Relaxed structures: Pm-3m HfRu(110) on P42/mnm ZnF2(110)

3 cells of HfRu(110) on 2 of ZnF2(110), with [001] along [001]; the film is strained by −2.7% and −3.0% in the plane and +2.4% along its normal. The learned potential PET-MAD placed the film on the substrate, for up to three pairs of terminations. DFT then relaxed up to 6 Å on each side of the interface, with the rest of the substrate held and the rest of the film rigid, and the same atoms of each slab alone.

The interface (48 F, 18 Hf, 18 Ru and 24 Zn atoms), relaxed in r2SCAN+rVV10:
108
Lattice="3.132 0 0 0 13.2454 0 0 0 46.08" pbc="T T F"
F 0.002 -0.001 6.862
F 0.002 6.622 6.862
Zn 1.568 0.003 7.999
F 1.57 2.089 8.018
F 1.568 4.542 8.03
Zn 1.568 6.626 7.999
F 1.57 8.712 8.018
F 1.568 11.164 8.03
Zn 0.004 3.315 8.233
Zn 0.004 9.938 8.233
F 3.132 0.009 9.433
F 3.132 6.632 9.433
F 0.001 3.308 10.197
F 0.001 9.93 10.197
Zn 0.001 0 11.43
Zn 0.001 6.622 11.43
F 1.568 1.308 11.477
Zn 1.567 3.31 11.511
F 1.568 5.313 11.474
F 1.568 7.931 11.477
Zn 1.567 9.933 11.511
F 1.568 11.936 11.474
F 0 3.311 12.777
F 0 9.934 12.777
F 0 0 13.476
F 0 6.623 13.476
Zn 1.566 0 14.782
F 1.566 2.005 14.782
Zn 0 3.311 14.782
F 1.566 4.617 14.782
Zn 1.566 6.623 14.782
F 1.566 8.628 14.782
Zn 0 9.934 14.782
F 1.566 11.24 14.782
F 0 0 16.088
F 0 6.623 16.088
F 0 3.311 16.788
F 0 9.934 16.788
Zn 0 0 18.093
F 1.566 1.306 18.093
Zn 1.566 3.311 18.093
F 1.566 5.317 18.093
Zn 0 6.623 18.093
F 1.566 7.929 18.093
Zn 1.566 9.934 18.093
F 1.566 11.94 18.093
F 0 3.311 19.399
F 0 9.934 19.399
F 0 0 20.099
F 0 6.623 20.099
Zn 0 3.302 21.276
F 1.566 4.613 21.341
Zn 0 9.924 21.343
F 1.566 1.986 21.43
F 1.566 11.214 21.381
Zn 1.566 6.611 21.532
F 1.566 8.64 21.5
Zn 1.566 13.219 21.516
F 0 6.62 22.834
F 0 13.102 22.835
F 0 3.465 23.203
F 0 10.104 23.371
F 1.566 1.416 24.253
Zn 1.566 3.324 24.289
Zn 1.566 10.025 24.518
F 1.566 5.191 24.691
F 1.566 8.034 24.892
Zn 0 0.405 25.111
F 1.566 11.898 25.198
Zn 0 6.488 25.259
F 0 3.269 25.876
F 0 9.588 25.954
Hf 1.566 8.32 27.36
Hf 1.566 12.698 27.437
Hf 1.566 4.1 27.452
Ru 3.131 1.648 27.556
Ru 3.132 6.212 27.775
Ru 3.132 10.655 27.867
Hf 1.565 1.746 29.767
Ru 3.132 3.95 29.839
Hf 1.566 6.196 29.918
Ru 3.132 8.363 29.913
Hf 1.566 10.555 29.919
Ru 3.131 12.8 29.89
Ru 3.131 1.759 32.19
Hf 1.565 3.935 32.184
Ru 3.131 6.158 32.237
Hf 1.565 8.379 32.222
Ru 3.131 10.592 32.247
Hf 1.565 12.815 32.186
Hf 1.566 1.755 34.533
Ru 3.132 3.963 34.533
Hf 1.566 6.17 34.533
Ru 3.132 8.378 34.533
Hf 1.566 10.585 34.533
Ru 3.132 12.793 34.533
Ru 3.132 1.753 36.859
Hf 1.569 3.961 36.913
Ru 3.132 6.168 36.859
Hf 1.569 8.376 36.913
Ru 3.132 10.583 36.859
Hf 1.569 12.791 36.913
Ru 0.005 3.957 39.028
Ru 0.005 8.372 39.028
Ru 0.005 12.788 39.028
Hf 1.57 1.754 39.292
Hf 1.57 6.169 39.292
Hf 1.57 10.584 39.292

The strained slab of Pm-3m HfRu(110) alone (18 Hf and 18 Ru atoms), relaxed in r2SCAN+rVV10:
36
Lattice="3.132 0 0 0 13.2454 0 0 0 25.6" pbc="T T F"
Hf 1.565 3.984 6.922
Hf 1.565 8.399 6.922
Hf 1.565 12.814 6.922
Ru 3.131 1.776 7.147
Ru 3.131 6.192 7.147
Ru 3.131 10.607 7.147
Hf 1.565 1.777 9.288
Ru 3.131 3.984 9.332
Hf 1.565 6.192 9.288
Ru 3.131 8.399 9.332
Hf 1.565 10.607 9.288
Ru 3.131 12.814 9.332
Hf 1.565 3.984 11.638
Hf 1.565 8.399 11.638
Hf 1.565 12.815 11.638
Ru 3.131 1.777 11.656
Ru 3.131 6.192 11.656
Ru 3.131 10.607 11.656
Hf 1.565 1.777 13.967
Ru 3.131 3.985 13.967
Hf 1.565 6.192 13.967
Ru 3.131 8.4 13.967
Hf 1.565 10.607 13.967
Ru 3.131 12.815 13.967
Ru 3.131 1.775 16.292
Hf 1.568 3.983 16.347
Ru 3.131 6.19 16.292
Hf 1.568 8.398 16.347
Ru 3.131 10.605 16.292
Hf 1.568 12.813 16.347
Ru 0.004 3.979 18.461
Ru 0.004 8.394 18.461
Ru 0.004 12.809 18.461
Hf 1.57 1.776 18.726
Hf 1.57 6.191 18.726
Hf 1.57 10.606 18.726
